Relaxed surfaces of Ti3OTc (P4/nmm)

Miller indices refer to the conventional cell with roughly a = 3.0 Å, c = 13.9 Å. A slab's termination, or an adsorbate's site, needn't be the most stable one. Unless it was free, the lattice is the bulk crystal's, which may come from another functional.

A (001) slab (2 O, 2 Tc and 6 Ti atoms), relaxed in PBEsol:
10
Lattice="3.0309 0 0 0 3.0309 0 0 0 26.8332" pbc="T T F"
O 0.758 0.758 7.372
Ti 2.273 2.273 7.724
Ti 0.758 0.758 9.527
Tc 2.273 2.273 11.005
Ti 0.758 0.758 12.475
Ti 2.273 2.273 14.359
Tc 0.758 0.758 15.828
Ti 2.273 2.273 17.307
Ti 0.758 0.758 19.109
O 2.273 2.273 19.461
